Relaxed structures from a DFT study of S on W's site in free-standing monolayer WS2 (2H) under 2% biaxial tension

They can include metastable forms and reference structures, such as a clean host or a free molecule. Learned potentials proposed many of the starting structures, and made any amorphous part.

A slab (S73W35, charge +2), relaxed in r2SCAN+rVV10:
108
Lattice="19.4003 0 0 -9.7001 16.8011 0 0 0 19" pbc="T T F"
S 3.282 1.892 7.946
S -0.012 2 7.949
S -1.609 4.742 7.93
S 1.652 4.71 7.943
S 0.005 7.489 7.948
S 3.244 7.477 7.944
S 6.484 7.472 7.948
S 4.833 10.25 7.948
S 1.605 10.263 7.948
S 3.193 13.047 7.948
S 6.399 13.02 7.947
S 4.737 15.826 7.941
S 16.199 1.841 7.963
S 6.5 1.881 7.956
S 9.713 1.875 7.957
S 12.934 1.868 7.954
S 4.882 4.685 7.951
S 8.108 4.678 7.951
S 11.329 4.671 7.957
S 14.551 4.663 7.951
S -3.238 7.479 7.951
S 9.714 7.475 7.956
S 12.939 7.472 7.951
S -4.846 10.263 7.96
S -1.618 10.27 7.95
S 8.096 10.271 7.952
S 11.313 10.276 7.965
S -6.403 13.037 7.953
S -3.215 13.064 7.96
S -0.011 13.064 7.954
S 9.687 13.122 8.008
S -7.981 15.775 7.964
S 7.893 15.784 7.955
S -4.795 15.873 7.955
S -1.601 15.872 7.956
S 1.591 15.862 7.959
W 3.323 0.006 9.503
W 6.501 0.011 9.503
W 9.698 0.008 9.506
W 12.894 0.003 9.506
S 0.701 0.402 9.503
W 4.893 2.824 9.499
W 8.107 2.817 9.501
W 11.327 2.802 9.501
W 14.564 2.786 9.489
W -1.615 2.916 9.485
W 1.667 2.874 9.495
W -3.235 5.613 9.491
W 0.02 5.628 9.491
W 3.26 5.624 9.494
W 6.494 5.612 9.496
W 9.716 5.609 9.499
W 12.943 5.609 9.497
W -4.85 8.4 9.5
W -1.618 8.411 9.496
W 1.624 8.405 9.494
W 4.856 8.394 9.492
W 8.091 8.407 9.497
W 11.33 8.403 9.502
W -6.457 11.192 9.509
W -3.225 11.194 9.503
W -0.006 11.197 9.499
W 3.213 11.186 9.496
W 6.45 11.163 9.492
W 9.695 11.218 9.509
W -7.984 13.941 9.514
W -4.817 14.005 9.508
W -1.61 14.005 9.504
W 1.594 13.99 9.502
W 4.792 13.967 9.499
W 7.943 13.965 9.538
W 6.368 16.696 9.46
S 16.21 1.826 10.991
S 6.499 1.885 11.046
S 9.713 1.879 11.049
S 12.945 1.875 11.046
S -0.026 2.002 11.037
S -1.61 4.737 11.047
S 1.65 4.712 11.043
S 4.88 4.688 11.041
S 8.106 4.681 11.046
S 11.331 4.674 11.042
S 14.557 4.658 11.034
S -3.234 7.473 11.04
S 0.006 7.485 11.039
S 3.245 7.478 11.042
S 6.48 7.473 11.04
S 9.71 7.474 11.041
S 12.941 7.468 11.048
S 4.832 10.246 11.038
S -4.841 10.257 11.048
S -1.614 10.265 11.049
S 1.608 10.26 11.044
S 8.084 10.265 11.045
S 11.313 10.268 11.048
S 3.195 13.042 11.049
S 9.694 13.106 11.036
S 7.918 15.742 11.043
S 3.281 1.897 11.052
S -6.398 13.036 11.07
S 6.374 12.989 11.057
S -3.212 13.061 11.05
S -0.009 13.059 11.05
S -7.975 15.79 11.05
S 4.776 15.831 11.051
S -4.795 15.877 11.056
S -1.602 15.872 11.054
S 1.593 15.861 11.05

A slab (S73W35), relaxed in r2SCAN+rVV10:
108
Lattice="19.4003 0 0 -9.7001 16.8011 0 0 0 19" pbc="T T F"
S 1.635 4.725 7.947
S -4.79 15.853 7.948
S 16.178 1.842 7.979
S 3.256 1.879 7.96
S 6.485 1.875 7.957
S 9.709 1.871 7.958
S 12.935 1.865 7.959
S -0.033 2.007 7.961
S -1.626 4.736 7.956
S 4.867 4.677 7.957
S 8.095 4.673 7.958
S 11.322 4.669 7.958
S 14.552 4.667 7.96
S -3.237 7.485 7.953
S 0.002 7.492 7.954
S 3.239 7.48 7.955
S 6.475 7.472 7.958
S 9.705 7.47 7.958
S 12.933 7.467 7.958
S -4.836 10.254 7.954
S -1.614 10.268 7.955
S 1.609 10.267 7.954
S 4.833 10.254 7.954
S 8.083 10.268 7.96
S 11.319 10.268 7.961
S -6.412 13.025 7.957
S 3.202 13.049 7.952
S 6.409 13.022 7.956
S -3.21 13.056 7.954
S -0.004 13.06 7.954
S 9.684 13.088 7.979
S -7.979 15.768 7.963
S 4.782 15.839 7.956
S 7.96 15.796 7.972
S -1.602 15.865 7.955
S 1.597 15.859 7.954
W 6.494 0.002 9.5
W 9.7 0 9.5
S 0.746 0.427 9.5
W 4.876 2.814 9.499
W 8.097 2.806 9.5
W 11.323 2.803 9.5
W 14.557 2.793 9.5
W -1.639 2.885 9.5
W 1.627 2.896 9.499
W -3.245 5.634 9.5
W 0.011 5.641 9.5
W 3.25 5.623 9.5
W 6.479 5.608 9.5
W 9.708 5.605 9.5
W 12.936 5.601 9.5
W -4.848 8.401 9.501
W -1.618 8.411 9.5
W 1.618 8.411 9.5
W 4.851 8.399 9.5
W 8.089 8.403 9.5
W 11.319 8.402 9.501
W -6.443 11.173 9.501
W -3.225 11.193 9.501
W -0.003 11.198 9.5
W 3.217 11.19 9.5
W 6.441 11.171 9.5
W 9.698 11.209 9.501
W -8.022 13.938 9.5
W -4.809 13.99 9.501
W -1.606 13.996 9.5
W 1.6 13.991 9.5
W 4.801 13.972 9.5
W 7.999 13.991 9.5
W 6.416 16.731 9.5
W -6.378 16.76 9.5
W 3.196 16.793 9.5
S 16.178 1.842 11.021
S 3.256 1.879 11.038
S 6.485 1.875 11.042
S 9.709 1.871 11.043
S 12.935 1.865 11.041
S -0.032 2.007 11.037
S -1.625 4.735 11.044
S 4.867 4.677 11.042
S 8.095 4.673 11.042
S 11.322 4.669 11.043
S 14.552 4.667 11.04
S -3.237 7.485 11.047
S 0.003 7.492 11.046
S 3.239 7.48 11.045
S 6.475 7.472 11.043
S 9.705 7.47 11.043
S 12.933 7.466 11.043
S -4.836 10.254 11.048
S -1.614 10.268 11.046
S 1.609 10.267 11.047
S 4.833 10.253 11.047
S 8.083 10.268 11.041
S 11.318 10.268 11.041
S -6.412 13.025 11.045
S 3.202 13.049 11.049
S 6.409 13.023 11.044
S -3.21 13.057 11.047
S -0.004 13.06 11.047
S 9.684 13.088 11.022
S -7.98 15.769 11.037
S 4.782 15.839 11.044
S 7.962 15.797 11.027
S -1.603 15.866 11.045
S 1.597 15.859 11.047
S 1.635 4.724 11.052
S -4.791 15.854 11.053

A slab (S73W35, net moment 2 μB), relaxed in r2SCAN+rVV10:
108
Lattice="19.4003 0 0 -9.7001 16.8011 0 0 0 19" pbc="T T F"
S -0.01 1.986 7.94
S -1.612 4.725 7.942
S -6.413 13.041 7.941
S -7.986 15.799 7.941
S 7.928 15.777 7.938
S 16.189 1.833 7.982
S 3.264 1.884 7.954
S 6.489 1.878 7.956
S 9.711 1.873 7.956
S 12.939 1.867 7.957
S 1.64 4.711 7.954
S 4.872 4.679 7.957
S 8.101 4.676 7.956
S 11.329 4.671 7.958
S 14.559 4.664 7.959
S -3.233 7.478 7.955
S 0.004 7.486 7.955
S 3.24 7.476 7.954
S 6.478 7.472 7.956
S 9.71 7.474 7.958
S 12.939 7.469 7.956
S -4.84 10.26 7.955
S -1.616 10.267 7.953
S 1.607 10.264 7.953
S 4.833 10.251 7.953
S 8.087 10.27 7.957
S 11.319 10.275 7.959
S 3.199 13.047 7.95
S 6.404 13.02 7.953
S -3.215 13.061 7.954
S -0.007 13.06 7.953
S 9.682 13.101 7.982
S 4.779 15.836 7.953
S -4.801 15.865 7.953
S -1.605 15.868 7.954
S 1.596 15.86 7.953
W 6.495 0.007 9.5
W 9.699 0.003 9.499
S 0.693 0.395 9.505
W 4.88 2.816 9.5
W 8.101 2.81 9.499
W 11.326 2.803 9.499
W 14.561 2.791 9.499
W -1.626 2.897 9.5
W 1.644 2.872 9.501
W -3.231 5.62 9.5
W 0.012 5.63 9.5
W 3.255 5.62 9.5
W 6.485 5.609 9.499
W 9.714 5.607 9.499
W 12.944 5.603 9.499
W -4.846 8.402 9.499
W -1.616 8.409 9.5
W 1.62 8.407 9.5
W 4.852 8.397 9.499
W 8.091 8.405 9.499
W 11.325 8.406 9.499
W -6.448 11.192 9.499
W -3.226 11.196 9.499
W -0.005 11.197 9.499
W 3.216 11.187 9.499
W 6.443 11.171 9.499
W 9.698 11.212 9.499
W -8.004 13.941 9.5
W -4.818 13.996 9.5
W -1.609 13.999 9.499
W 1.597 13.991 9.499
W 4.799 13.97 9.499
W 7.983 13.981 9.499
W 6.401 16.723 9.499
W -6.39 16.788 9.5
W 3.197 16.795 9.499
S 16.188 1.833 11.017
S 3.265 1.884 11.046
S 6.49 1.878 11.043
S 9.712 1.873 11.042
S 12.939 1.867 11.04
S 1.64 4.711 11.047
S 4.873 4.68 11.043
S 8.101 4.676 11.042
S 11.328 4.671 11.04
S 14.558 4.663 11.039
S -3.234 7.478 11.044
S 0.004 7.486 11.045
S 3.24 7.477 11.045
S 6.478 7.473 11.042
S 9.71 7.474 11.04
S 12.939 7.469 11.042
S -4.84 10.26 11.044
S -1.616 10.267 11.045
S 1.607 10.264 11.045
S 4.833 10.252 11.044
S 8.087 10.27 11.04
S 11.319 10.274 11.039
S 3.199 13.047 11.047
S 6.404 13.02 11.044
S -3.215 13.061 11.044
S -0.007 13.06 11.045
S 9.682 13.1 11.017
S 4.779 15.836 11.044
S -4.8 15.865 11.046
S -1.604 15.868 11.044
S 1.596 15.86 11.044
S -0.01 1.985 11.062
S -1.613 4.726 11.058
S -6.413 13.04 11.058
S -7.987 15.798 11.06
S 7.928 15.776 11.06

A slab (S73W35, charge +1, net moment 1 μB), relaxed in r2SCAN+rVV10:
108
Lattice="19.4003 0 0 -9.7001 16.8011 0 0 0 19" pbc="T T F"
S -1.617 4.736 7.949
S -6.407 13.032 7.947
S 3.196 13.046 7.949
S 6.396 13.013 7.95
S 4.767 15.833 7.95
S -4.794 15.867 7.95
S 16.192 1.84 7.983
S 3.271 1.889 7.952
S 6.494 1.881 7.956
S 9.712 1.874 7.955
S 12.937 1.868 7.955
S -0.022 2 7.959
S 1.644 4.715 7.951
S 4.875 4.683 7.956
S 8.102 4.677 7.955
S 11.327 4.672 7.957
S 14.554 4.664 7.959
S -3.236 7.48 7.955
S 0.005 7.487 7.955
S 3.241 7.477 7.953
S 6.479 7.473 7.955
S 9.71 7.473 7.957
S 12.937 7.468 7.954
S 4.832 10.25 7.953
S -4.84 10.258 7.954
S -1.616 10.267 7.953
S 1.607 10.263 7.952
S 8.086 10.269 7.955
S 11.316 10.271 7.958
S -3.213 13.061 7.954
S -0.008 13.06 7.952
S 9.689 13.102 7.982
S -7.98 15.782 7.96
S 7.926 15.777 7.955
S -1.603 15.869 7.952
S 1.593 15.86 7.953
W 6.498 0.008 9.5
W 9.699 0.004 9.499
S 0.711 0.406 9.503
W 4.886 2.82 9.5
W 8.103 2.812 9.499
W 11.326 2.804 9.499
W 14.56 2.79 9.499
W -1.624 2.901 9.5
W 1.653 2.881 9.501
W -3.24 5.623 9.5
W 0.015 5.632 9.501
W 3.256 5.623 9.5
W 6.488 5.611 9.5
W 9.713 5.607 9.499
W 12.94 5.605 9.499
W -4.849 8.401 9.5
W -1.618 8.41 9.5
W 1.621 8.407 9.5
W 4.853 8.396 9.499
W 8.092 8.406 9.499
W 11.324 8.404 9.499
W -6.45 11.184 9.5
W -3.226 11.195 9.5
W -0.006 11.197 9.499
W 3.215 11.187 9.499
W 6.445 11.167 9.498
W 9.696 11.213 9.499
W -8.001 13.942 9.5
W -4.815 13.998 9.5
W -1.609 14.001 9.499
W 1.596 13.991 9.499
W 4.794 13.968 9.498
W 7.97 13.982 9.498
W 6.394 16.71 9.498
W -6.377 16.792 9.5
W 3.193 16.798 9.499
S 16.192 1.839 11.015
S 3.272 1.889 11.049
S 6.494 1.88 11.044
S 9.712 1.874 11.043
S 12.937 1.868 11.043
S -0.022 1.999 11.043
S 4.876 4.683 11.044
S 8.102 4.677 11.044
S 11.327 4.671 11.042
S 14.553 4.663 11.041
S -3.237 7.481 11.045
S 0.005 7.488 11.046
S 3.242 7.478 11.047
S 6.48 7.473 11.043
S 9.709 7.473 11.042
S 12.936 7.468 11.045
S -4.84 10.258 11.045
S -1.616 10.268 11.047
S 1.607 10.264 11.046
S 4.833 10.25 11.045
S 8.086 10.269 11.042
S 11.315 10.271 11.04
S 3.197 13.046 11.048
S 6.396 13.013 11.047
S -3.213 13.061 11.045
S -0.007 13.061 11.046
S 9.689 13.101 11.015
S -7.98 15.782 11.041
S 4.768 15.833 11.047
S 7.927 15.777 11.041
S -1.602 15.869 11.046
S 1.593 15.86 11.045
S -1.617 4.736 11.053
S 1.644 4.715 11.051
S -6.407 13.032 11.052
S -4.794 15.866 11.05

A slab (S73W35, charge +1, net moment 3 μB), relaxed in r2SCAN+rVV10:
108
Lattice="19.4003 0 0 -9.7001 16.8011 0 0 0 19" pbc="T T F"
S -0.01 1.984 7.938
S -1.613 4.723 7.943
S -6.416 13.041 7.942
S -7.985 15.798 7.938
S 7.928 15.777 7.947
S 16.186 1.837 7.984
S 3.264 1.883 7.953
S 6.488 1.878 7.957
S 9.71 1.873 7.961
S 12.938 1.867 7.964
S 1.639 4.709 7.953
S 4.871 4.678 7.957
S 8.099 4.675 7.96
S 11.328 4.672 7.963
S 14.559 4.664 7.963
S -3.234 7.477 7.958
S 0.004 7.483 7.956
S 3.239 7.475 7.956
S 6.478 7.471 7.96
S 9.711 7.473 7.963
S 12.939 7.469 7.961
S -4.841 10.261 7.958
S -1.618 10.266 7.955
S 1.607 10.263 7.956
S 4.835 10.252 7.959
S 8.087 10.269 7.963
S 11.32 10.275 7.963
S 3.201 13.048 7.958
S 6.408 13.025 7.959
S -3.217 13.062 7.956
S -0.008 13.06 7.957
S 9.684 13.098 7.984
S 4.785 15.837 7.959
S -4.802 15.865 7.953
S -1.606 15.868 7.956
S 1.597 15.861 7.959
W 6.493 0.008 9.5
W 9.697 0.002 9.501
S 0.693 0.398 9.503
W 4.878 2.816 9.5
W 8.099 2.809 9.501
W 11.325 2.805 9.502
W 14.559 2.793 9.502
W -1.626 2.893 9.501
W 1.644 2.87 9.499
W -3.229 5.619 9.501
W 0.011 5.627 9.5
W 3.254 5.618 9.5
W 6.483 5.608 9.5
W 9.712 5.606 9.502
W 12.945 5.603 9.502
W -4.847 8.401 9.501
W -1.616 8.407 9.5
W 1.619 8.405 9.5
W 4.851 8.395 9.5
W 8.092 8.404 9.501
W 11.325 8.408 9.502
W -6.448 11.194 9.501
W -3.227 11.197 9.5
W -0.008 11.196 9.5
W 3.217 11.185 9.501
W 6.445 11.174 9.502
W 9.699 11.21 9.502
W -8.007 13.943 9.501
W -4.821 13.996 9.5
W -1.611 13.999 9.5
W 1.596 13.993 9.501
W 4.801 13.972 9.505
W 7.991 13.972 9.505
W 6.397 16.735 9.504
W -6.391 16.788 9.499
W 3.2 16.794 9.502
S 16.188 1.839 11.021
S 3.264 1.883 11.045
S 6.487 1.878 11.043
S 9.709 1.872 11.042
S 12.938 1.867 11.042
S 1.639 4.708 11.046
S 4.87 4.678 11.043
S 8.098 4.675 11.042
S 11.328 4.671 11.041
S 14.56 4.664 11.04
S -3.233 7.477 11.043
S 0.004 7.483 11.044
S 3.239 7.474 11.044
S 6.477 7.471 11.042
S 9.71 7.473 11.04
S 12.939 7.47 11.042
S 4.834 10.25 11.044
S -4.84 10.262 11.043
S -1.618 10.266 11.044
S 1.606 10.262 11.044
S 8.087 10.269 11.041
S 11.32 10.275 11.039
S 3.197 13.046 11.045
S 6.406 13.02 11.049
S -3.217 13.062 11.044
S -0.01 13.06 11.044
S 9.687 13.098 11.021
S 4.781 15.838 11.049
S 7.94 15.783 11.045
S -4.802 15.865 11.046
S -1.608 15.868 11.044
S 1.594 15.861 11.045
S -0.01 1.984 11.062
S -1.611 4.723 11.058
S -6.415 13.042 11.059
S -7.985 15.798 11.062

A slab (S73W35, charge +1, net moment 1 μB), relaxed in HSE06:
108
Lattice="19.3326 0 0 -9.6663 16.7425 0 0 0 19" pbc="T T F"
S 16.138 1.831 7.99
S 3.263 1.884 7.954
S 6.472 1.874 7.96
S 9.679 1.867 7.961
S 12.892 1.86 7.961
S -0.017 1.989 7.97
S 14.503 4.646 7.964
S -1.611 4.72 7.952
S 1.639 4.7 7.954
S 4.859 4.667 7.96
S 8.074 4.661 7.96
S 11.288 4.655 7.962
S 6.457 7.447 7.961
S 9.676 7.446 7.962
S 12.892 7.442 7.96
S -3.225 7.455 7.959
S 0.005 7.462 7.959
S 3.23 7.452 7.957
S -4.823 10.222 7.959
S -1.612 10.231 7.958
S 1.6 10.227 7.957
S 4.814 10.213 7.958
S 8.057 10.232 7.961
S 11.276 10.235 7.964
S -6.385 12.988 7.952
S -3.203 13.016 7.959
S -0.009 13.014 7.958
S 3.182 12.998 7.954
S 6.369 12.965 7.955
S 9.655 13.056 7.989
S -7.956 15.735 7.972
S 7.889 15.715 7.961
S -4.777 15.811 7.953
S -1.598 15.813 7.957
S 1.586 15.804 7.958
S 4.747 15.775 7.955
W 6.475 0.008 9.5
W 9.664 0.003 9.5
S 0.711 0.405 9.502
W 4.869 2.811 9.499
W 8.076 2.802 9.5
W 11.287 2.794 9.5
W 14.509 2.779 9.5
W -1.613 2.892 9.5
W 1.651 2.871 9.499
W -3.227 5.604 9.5
W 0.016 5.613 9.5
W 3.245 5.604 9.5
W 6.465 5.591 9.5
W 9.679 5.587 9.5
W 12.896 5.584 9.5
W -4.832 8.372 9.5
W -1.612 8.38 9.5
W 1.615 8.377 9.5
W 4.835 8.366 9.5
W 8.064 8.376 9.5
W 11.284 8.374 9.5
W -6.427 11.146 9.5
W 3.202 11.147 9.5
W 6.42 11.126 9.5
W -3.215 11.156 9.5
W -0.007 11.158 9.5
W 9.661 11.172 9.5
W -7.971 13.897 9.499
W 1.589 13.941 9.5
W 4.773 13.916 9.5
W 7.937 13.927 9.5
W -4.799 13.95 9.5
W -1.604 13.952 9.5
W 6.365 16.649 9.499
W -6.353 16.737 9.499
W 3.181 16.738 9.5
S 16.138 1.831 11.009
S 3.263 1.884 11.044
S 6.472 1.874 11.039
S 9.679 1.867 11.039
S 12.892 1.86 11.039
S -0.016 1.987 11.029
S 14.503 4.646 11.036
S -1.611 4.72 11.048
S 1.639 4.7 11.045
S 4.859 4.667 11.039
S 8.074 4.661 11.04
S 11.288 4.655 11.038
S 6.457 7.447 11.039
S 9.676 7.446 11.038
S 12.891 7.442 11.04
S -3.225 7.455 11.041
S 0.005 7.461 11.041
S 3.23 7.452 11.042
S -4.823 10.222 11.041
S -1.612 10.231 11.043
S 1.6 10.227 11.042
S 4.814 10.213 11.042
S 8.057 10.232 11.039
S 11.276 10.235 11.036
S -6.386 12.988 11.048
S -3.203 13.016 11.041
S -0.009 13.014 11.043
S 3.182 12.998 11.046
S 6.369 12.965 11.044
S 9.655 13.056 11.011
S -7.957 15.737 11.026
S 7.889 15.715 11.038
S -4.777 15.812 11.046
S -1.598 15.813 11.042
S 1.586 15.804 11.042
S 4.747 15.775 11.044

A slab (S73W35), relaxed in HSE06:
108
Lattice="19.3326 0 0 -9.6663 16.7425 0 0 0 19" pbc="T T F"
S 16.123 1.834 7.984
S 3.246 1.874 7.965
S 6.463 1.869 7.962
S 9.676 1.865 7.962
S 12.89 1.859 7.964
S -0.029 1.996 7.976
S -1.618 4.719 7.962
S 1.63 4.71 7.952
S 4.851 4.662 7.962
S 8.068 4.657 7.962
S 11.284 4.653 7.962
S 14.503 4.651 7.965
S 6.453 7.446 7.962
S 9.672 7.444 7.962
S 12.89 7.441 7.963
S -3.225 7.46 7.958
S 0.003 7.466 7.958
S 3.228 7.455 7.96
S -4.818 10.22 7.958
S -1.608 10.233 7.959
S 1.604 10.232 7.958
S 4.816 10.218 7.958
S 8.055 10.232 7.964
S 11.28 10.232 7.965
S -6.39 12.981 7.961
S -3.199 13.012 7.958
S -0.003 13.015 7.958
S 3.191 13.003 7.956
S 6.384 12.975 7.96
S 9.65 13.042 7.983
S -7.956 15.721 7.978
S 7.926 15.737 7.98
S -4.772 15.799 7.951
S -1.596 15.81 7.959
S 1.591 15.804 7.958
S 4.764 15.782 7.96
W 6.473 0.002 9.5
W 9.667 0.001 9.5
S 0.747 0.427 9.502
W 4.86 2.806 9.5
W 8.069 2.797 9.5
W 11.284 2.794 9.5
W 14.507 2.784 9.501
W -1.629 2.873 9.501
W 1.624 2.888 9.5
W -3.232 5.615 9.501
W 0.013 5.622 9.5
W 3.239 5.604 9.5
W 6.457 5.589 9.5
W 9.676 5.585 9.5
W 12.892 5.582 9.5
W -4.829 8.373 9.5
W -1.611 8.382 9.5
W 1.613 8.383 9.5
W 4.834 8.37 9.5
W 8.062 8.373 9.5
W 11.28 8.373 9.5
W -6.419 11.135 9.5
W 6.418 11.132 9.5
W -3.213 11.156 9.5
W -0.002 11.16 9.5
W 3.206 11.151 9.5
W 9.665 11.17 9.5
W -7.995 13.893 9.501
W -4.792 13.942 9.5
W -1.6 13.948 9.5
W 1.594 13.943 9.5
W 4.783 13.922 9.5
W 7.969 13.936 9.5
W -6.353 16.705 9.5
W 3.184 16.734 9.5
W 6.388 16.673 9.501
S 16.122 1.835 11.018
S 3.247 1.875 11.035
S 6.463 1.87 11.037
S 9.675 1.865 11.038
S 12.89 1.859 11.036
S -0.028 1.995 11.025
S -1.618 4.719 11.04
S 1.631 4.71 11.049
S 4.851 4.662 11.037
S 8.068 4.657 11.037
S 11.284 4.653 11.038
S 14.502 4.652 11.036
S 6.453 7.446 11.038
S 9.672 7.444 11.038
S 12.89 7.441 11.038
S -3.225 7.46 11.043
S 0.004 7.467 11.042
S 3.228 7.455 11.04
S -4.818 10.22 11.043
S -1.608 10.233 11.041
S 1.604 10.232 11.042
S 4.816 10.217 11.042
S 8.055 10.231 11.036
S 11.28 10.232 11.036
S -6.389 12.981 11.04
S -3.199 13.012 11.042
S -0.003 13.015 11.042
S 3.19 13.003 11.044
S 6.384 12.975 11.041
S 9.65 13.042 11.018
S -7.956 15.721 11.023
S 7.927 15.737 11.021
S -4.772 15.799 11.049
S -1.596 15.811 11.04
S 1.591 15.804 11.042
S 4.763 15.782 11.041

A slab (S73W35, charge -1, net moment 1 μB), relaxed in r2SCAN+rVV10:
108
Lattice="19.4003 0 0 -9.7001 16.8011 0 0 0 19" pbc="T T F"
S -0.028 1.993 7.945
S -1.622 4.726 7.949
S -6.418 13.033 7.949
S -7.988 15.779 7.946
S 16.173 1.839 7.975
S 3.246 1.873 7.962
S 6.479 1.873 7.957
S 9.706 1.869 7.957
S 12.935 1.864 7.96
S 1.63 4.719 7.951
S 4.862 4.673 7.957
S 8.092 4.671 7.958
S 11.323 4.668 7.958
S 14.555 4.667 7.96
S -3.235 7.482 7.953
S 0.001 7.49 7.953
S 3.237 7.478 7.955
S 6.472 7.47 7.957
S 9.705 7.47 7.958
S 12.935 7.467 7.958
S -4.837 10.257 7.953
S -1.614 10.268 7.954
S 1.609 10.267 7.953
S 4.834 10.256 7.953
S 8.083 10.268 7.96
S 11.321 10.27 7.96
S 6.418 13.031 7.957
S -3.213 13.056 7.953
S -0.004 13.06 7.953
S 3.206 13.05 7.952
S 9.679 13.084 7.975
S 4.794 15.843 7.957
S 7.965 15.799 7.956
S -4.797 15.852 7.95
S -1.605 15.864 7.955
S 1.599 15.858 7.953
W 6.491 0.001 9.499
W 9.7 -0.002 9.499
S 0.73 0.42 9.501
W 4.868 2.81 9.499
W 8.093 2.804 9.499
W 11.32 2.801 9.499
W 14.557 2.793 9.499
W -1.648 2.881 9.5
W 1.614 2.887 9.5
W -3.236 5.63 9.499
W 0.007 5.638 9.499
W 3.247 5.62 9.499
W 6.475 5.605 9.499
W 9.708 5.604 9.499
W 12.938 5.601 9.499
W -4.845 8.403 9.499
W -1.618 8.41 9.499
W 1.616 8.411 9.499
W 4.849 8.4 9.499
W 8.087 8.402 9.499
W 11.32 8.403 9.499
W -6.442 11.183 9.499
W -3.225 11.194 9.499
W -0.003 11.198 9.499
W 3.217 11.19 9.499
W 6.44 11.176 9.499
W 9.698 11.209 9.499
W -8.029 13.933 9.5
W -4.814 13.987 9.499
W -1.608 13.994 9.499
W 1.6 13.991 9.499
W 4.807 13.975 9.499
W 8.016 13.988 9.499
W 6.422 16.746 9.499
W -6.392 16.754 9.5
W 3.2 16.789 9.499
S 16.172 1.839 11.024
S 3.246 1.873 11.037
S 6.479 1.873 11.041
S 9.706 1.869 11.04
S 12.934 1.864 11.038
S -1.622 4.727 11.05
S 1.63 4.72 11.048
S 4.862 4.673 11.041
S 8.093 4.671 11.04
S 11.323 4.668 11.04
S 14.555 4.667 11.038
S -3.235 7.483 11.045
S 0.001 7.49 11.045
S 3.237 7.479 11.042
S 6.472 7.47 11.04
S 9.705 7.47 11.04
S 12.935 7.467 11.04
S -4.837 10.257 11.045
S -1.614 10.268 11.044
S 1.609 10.267 11.045
S 4.834 10.256 11.045
S 8.082 10.268 11.038
S 11.32 10.27 11.038
S -6.418 13.032 11.05
S 6.418 13.031 11.04
S -3.212 13.056 11.045
S -0.004 13.06 11.045
S 3.205 13.05 11.045
S 9.679 13.084 11.024
S 4.794 15.842 11.041
S 7.965 15.799 11.042
S -4.797 15.852 11.049
S -1.604 15.864 11.042
S 1.599 15.858 11.045
S -0.028 1.993 11.055
S -7.988 15.779 11.054

A slab (S73W35, charge -1, net moment 1 μB), relaxed in HSE06:
108
Lattice="19.3326 0 0 -9.6663 16.7425 0 0 0 19" pbc="T T F"
S 16.117 1.831 7.981
S 3.239 1.87 7.965
S 6.46 1.868 7.962
S 9.675 1.864 7.963
S 12.891 1.859 7.966
S -0.017 1.98 7.955
S -1.613 4.708 7.954
S 1.627 4.705 7.955
S 4.848 4.66 7.962
S 8.067 4.657 7.963
S 11.285 4.654 7.963
S 14.507 4.652 7.966
S 6.451 7.446 7.963
S 9.673 7.446 7.963
S 12.892 7.443 7.964
S -3.222 7.457 7.959
S 0.003 7.464 7.959
S 3.227 7.454 7.96
S -4.819 10.224 7.959
S -1.608 10.234 7.96
S 1.604 10.232 7.958
S 4.817 10.221 7.958
S 8.055 10.233 7.966
S 11.282 10.236 7.966
S -6.397 12.991 7.955
S -3.202 13.013 7.959
S -0.003 13.016 7.958
S 3.194 13.006 7.957
S 6.394 12.984 7.962
S 9.644 13.04 7.98
S -7.964 15.738 7.957
S 7.934 15.741 7.965
S -4.779 15.8 7.955
S -1.598 15.81 7.961
S 1.594 15.804 7.958
S 4.776 15.787 7.962
W 6.47 0.003 9.499
W 9.667 0 9.5
S 0.726 0.417 9.501
W 4.854 2.803 9.499
W 8.067 2.796 9.499
W 11.282 2.793 9.5
W 14.507 2.785 9.5
W -1.636 2.868 9.499
W 1.616 2.877 9.499
W -3.222 5.611 9.5
W 0.01 5.618 9.5
W 3.238 5.603 9.499
W 6.455 5.588 9.499
W 9.676 5.586 9.5
W 12.895 5.582 9.5
W -4.827 8.375 9.5
W -1.611 8.382 9.5
W 1.612 8.382 9.5
W 4.833 8.372 9.5
W 8.061 8.373 9.5
W 11.282 8.375 9.5
W -6.419 11.147 9.5
W 6.418 11.138 9.5
W -3.213 11.157 9.5
W -0.002 11.161 9.5
W 3.207 11.152 9.5
W 9.665 11.17 9.5
W -8.002 13.889 9.5
W -4.797 13.943 9.5
W -1.602 13.947 9.5
W 1.595 13.943 9.5
W 4.789 13.926 9.5
W 7.985 13.934 9.5
W -6.367 16.704 9.499
W 3.189 16.731 9.5
W 6.395 16.689 9.5
S 16.117 1.832 11.019
S 3.239 1.871 11.033
S 6.459 1.869 11.037
S 9.674 1.864 11.036
S 12.89 1.859 11.034
S -0.017 1.977 11.042
S -1.613 4.708 11.045
S 1.628 4.704 11.044
S 4.848 4.659 11.036
S 8.067 4.657 11.036
S 11.285 4.654 11.036
S 14.507 4.652 11.034
S 6.451 7.446 11.036
S 9.673 7.445 11.036
S 12.892 7.443 11.036
S -3.222 7.457 11.041
S 0.003 7.464 11.041
S 3.227 7.454 11.039
S -4.819 10.224 11.041
S -1.608 10.233 11.04
S 1.604 10.232 11.041
S 4.817 10.22 11.041
S 8.055 10.233 11.034
S 11.282 10.236 11.034
S -6.397 12.992 11.046
S -3.202 13.013 11.041
S -0.003 13.016 11.041
S 3.194 13.006 11.043
S 6.394 12.984 11.038
S 9.644 13.039 11.02
S -7.966 15.739 11.041
S 7.934 15.741 11.035
S -4.779 15.8 11.044
S -1.598 15.81 11.039
S 1.594 15.804 11.041
S 4.776 15.787 11.038
